Relaxed structures: Fm-3m Mg2Sn(111) on P63/mmc MoSe2(0001)

4 cells of Mg2Sn(111) on 9 of MoSe2(0001), with [01-1] along [11-20]; the film is strained by +4.2% and +4.2% in the plane and −1.8% along its normal. The learned potential PET-MAD placed the film on the substrate, for up to three pairs of terminations. DFT then relaxed up to 6 Å on each side of the interface, with the rest of the substrate held and the rest of the film rigid, and the same atoms of each slab alone.

The interface (48 Mg, 36 Mo, 72 Se and 24 Sn atoms), relaxed in r2SCAN+rVV10:
180
Lattice="9.9299 0 0 -4.9649 8.5995 0 0 0 60.48" pbc="T T F"
Se 1.66 0.955 7.078
Se 4.97 0.955 7.078
Se 8.28 0.955 7.078
Se 0.005 3.822 7.078
Se 3.315 3.822 7.078
Se 6.625 3.822 7.078
Se -1.65 6.688 7.078
Se 1.66 6.688 7.078
Se 4.97 6.688 7.078
Mo 0.003 1.91 8.733
Mo 3.313 1.91 8.733
Mo 6.623 1.91 8.733
Mo -1.652 4.777 8.733
Mo 1.658 4.777 8.733
Mo 4.968 4.777 8.733
Mo -3.307 7.643 8.733
Mo 0.003 7.643 8.733
Mo 3.313 7.643 8.733
Se 1.657 0.954 10.382
Se 4.967 0.954 10.382
Se 8.277 0.954 10.382
Se 0.002 3.82 10.382
Se 3.312 3.82 10.382
Se 6.622 3.82 10.382
Se -1.653 6.687 10.382
Se 1.657 6.687 10.382
Se 4.967 6.687 10.382
Se 0 1.911 13.667
Se 3.31 1.911 13.667
Se 6.62 1.911 13.667
Se -1.655 4.777 13.667
Se 1.655 4.777 13.667
Se 4.965 4.777 13.667
Se -3.31 7.644 13.667
Se 0 7.644 13.667
Se 3.31 7.644 13.667
Mo 1.655 0.956 15.326
Mo 4.965 0.956 15.326
Mo 8.275 0.956 15.326
Mo 0 3.822 15.326
Mo 3.31 3.822 15.326
Mo 6.62 3.822 15.326
Mo -1.655 6.689 15.326
Mo 1.655 6.689 15.326
Mo 4.965 6.689 15.326
Se 0 1.911 16.985
Se 3.31 1.911 16.985
Se 6.62 1.911 16.985
Se -1.655 4.777 16.985
Se 1.655 4.777 16.985
Se 4.965 4.777 16.985
Se -3.31 7.644 16.985
Se 0 7.644 16.985
Se 3.31 7.644 16.985
Se 1.655 0.956 20.23
Se 4.965 0.956 20.23
Se 8.275 0.956 20.23
Se 0 3.822 20.23
Se 3.31 3.822 20.23
Se 6.62 3.822 20.23
Se -1.655 6.689 20.23
Se 1.655 6.689 20.23
Se 4.965 6.689 20.23
Mo 0 1.911 21.889
Mo 3.31 1.911 21.889
Mo 6.62 1.911 21.889
Mo -1.655 4.777 21.889
Mo 1.655 4.777 21.889
Mo 4.965 4.777 21.889
Mo -3.31 7.644 21.889
Mo 0 7.644 21.889
Mo 3.31 7.644 21.889
Se 1.655 0.956 23.548
Se 4.965 0.956 23.548
Se 8.275 0.956 23.548
Se 0 3.822 23.548
Se 3.31 3.822 23.548
Se 6.62 3.822 23.548
Se -1.655 6.689 23.548
Se 1.655 6.689 23.548
Se 4.965 6.689 23.548
Se -1.665 4.772 26.728
Se -0.001 1.891 26.779
Se 3.307 1.909 26.789
Se 6.621 1.9 26.783
Se 1.668 4.777 26.75
Se 4.957 4.783 26.78
Se -3.327 7.653 26.777
Se 0.006 7.658 26.75
Se 3.323 7.651 26.799
Mo 4.962 0.952 28.442
Mo -0.003 3.83 28.385
Mo 3.305 3.822 28.44
Mo 6.623 3.823 28.414
Mo -1.649 6.683 28.384
Mo 1.642 6.682 28.413
Mo 1.66 0.958 28.452
Mo 8.272 0.968 28.46
Mo 4.975 6.679 28.457
Se -1.647 4.783 30.039
Se 3.317 1.916 30.123
Se 6.602 1.932 30.115
Se 0.007 1.951 30.1
Se 1.632 4.777 30.073
Se 4.974 4.751 30.113
Se -3.272 7.63 30.098
Se -0.013 7.626 30.074
Se 3.29 7.632 30.097
Mg 5.313 3.077 32.706
Mg 0.341 3.03 32.813
Mg -2.179 7.4 32.814
Mg 2.846 7.388 32.841
Sn 0.339 0.204 33.634
Sn 5.31 0.215 33.574
Sn -2.139 4.506 33.56
Sn 2.838 4.497 33.568
Mg 2.846 1.647 34.535
Mg 7.777 1.65 34.542
Mg 0.346 5.939 34.509
Mg 5.313 5.92 34.541
Mg 0.335 0.218 36.529
Mg 5.296 0.218 36.498
Mg -2.15 4.516 36.496
Mg 2.815 4.513 36.496
Sn 2.816 1.649 37.456
Sn 7.781 1.649 37.456
Sn 0.333 5.949 37.456
Sn 5.298 5.949 37.456
Mg 0.333 3.083 38.383
Mg 5.298 3.083 38.383
Mg -2.15 7.383 38.383
Mg 2.815 7.383 38.383
Mg 2.815 1.649 40.349
Mg 7.78 1.649 40.349
Mg 0.333 5.949 40.349
Mg 5.298 5.949 40.349
Sn 0.333 3.082 41.276
Sn 5.298 3.082 41.276
Sn -2.149 7.382 41.276
Sn 2.816 7.382 41.276
Mg 0.333 0.216 42.202
Mg 5.298 0.216 42.202
Mg -2.15 4.516 42.202
Mg 2.815 4.516 42.202
Mg 0.333 3.083 44.169
Mg 5.298 3.083 44.169
Mg -2.15 7.382 44.169
Mg 2.816 7.382 44.169
Sn 0.333 0.216 45.095
Sn 5.298 0.216 45.095
Sn -2.149 4.516 45.095
Sn 2.816 4.516 45.095
Mg 2.815 1.65 46.021
Mg 7.78 1.65 46.021
Mg 0.333 5.949 46.021
Mg 5.298 5.949 46.021
Mg 0.333 0.216 47.988
Mg 5.298 0.216 47.988
Mg -2.15 4.516 47.988
Mg 2.815 4.516 47.988
Sn 2.816 1.649 48.914
Sn 7.781 1.649 48.914
Sn 0.333 5.949 48.914
Sn 5.298 5.949 48.914
Mg 0.336 3.085 49.885
Mg 5.3 3.085 49.885
Mg -2.147 7.384 49.885
Mg 2.818 7.384 49.885
Mg 2.819 1.652 51.787
Mg 7.784 1.652 51.787
Mg 0.337 5.952 51.787
Mg 5.302 5.952 51.787
Sn 0.335 3.08 52.843
Sn 5.3 3.08 52.843
Sn -2.147 7.38 52.843
Sn 2.817 7.38 52.843
Mg 0.336 0.218 53.385
Mg 5.301 0.218 53.385
Mg -2.146 4.518 53.385
Mg 2.819 4.518 53.385

The strained slab of Fm-3m Mg2Sn(111) alone (48 Mg and 24 Sn atoms), relaxed in r2SCAN+rVV10:
72
Lattice="9.9299 0 0 -4.9649 8.5995 0 0 0 33.6" pbc="T T F"
Mg 0.346 3.078 6.607
Mg 5.313 3.078 6.605
Mg -2.136 7.377 6.608
Mg 2.83 7.378 6.608
Sn 0.343 0.211 7.139
Sn 5.311 0.21 7.14
Sn -2.139 4.512 7.14
Sn 2.825 4.512 7.14
Mg 2.831 1.644 8.194
Mg 7.794 1.644 8.194
Mg 0.347 5.942 8.192
Mg 5.313 5.939 8.194
Mg 0.349 0.213 10.09
Mg 5.314 0.214 10.092
Mg -2.133 4.514 10.092
Mg 2.832 4.514 10.092
Sn 2.826 1.648 11.066
Sn 7.791 1.648 11.066
Sn 0.344 5.947 11.066
Sn 5.309 5.947 11.066
Mg 0.343 3.081 11.993
Mg 5.308 3.081 11.993
Mg -2.139 7.381 11.993
Mg 2.826 7.381 11.993
Mg 2.826 1.648 13.96
Mg 7.791 1.648 13.96
Mg 0.344 5.948 13.96
Mg 5.309 5.948 13.96
Sn 0.344 3.081 14.886
Sn 5.309 3.081 14.886
Sn -2.139 7.381 14.886
Sn 2.826 7.381 14.886
Mg 0.343 0.215 15.812
Mg 5.308 0.215 15.812
Mg -2.139 4.515 15.812
Mg 2.826 4.515 15.812
Mg 0.344 3.081 17.779
Mg 5.309 3.081 17.779
Mg -2.139 7.381 17.779
Mg 2.826 7.381 17.779
Sn 0.344 0.214 18.705
Sn 5.309 0.214 18.705
Sn -2.139 4.514 18.705
Sn 2.826 4.514 18.705
Mg 2.826 1.648 19.631
Mg 7.791 1.648 19.631
Mg 0.343 5.948 19.631
Mg 5.308 5.948 19.631
Mg 0.344 0.215 21.598
Mg 5.309 0.215 21.598
Mg -2.139 4.514 21.598
Mg 2.826 4.514 21.598
Sn 2.826 1.648 22.524
Sn 7.791 1.648 22.524
Sn 0.344 5.947 22.524
Sn 5.309 5.947 22.524
Mg 0.346 3.083 23.495
Mg 5.311 3.083 23.495
Mg -2.136 7.383 23.495
Mg 2.829 7.383 23.495
Mg 2.83 1.651 25.398
Mg 7.795 1.651 25.398
Mg 0.347 5.95 25.398
Mg 5.312 5.95 25.398
Sn 0.345 3.079 26.453
Sn 5.311 3.079 26.453
Sn -2.137 7.378 26.453
Sn 2.828 7.378 26.453
Mg 0.347 0.217 26.995
Mg 5.312 0.217 26.995
Mg -2.136 4.516 26.995
Mg 2.829 4.516 26.995
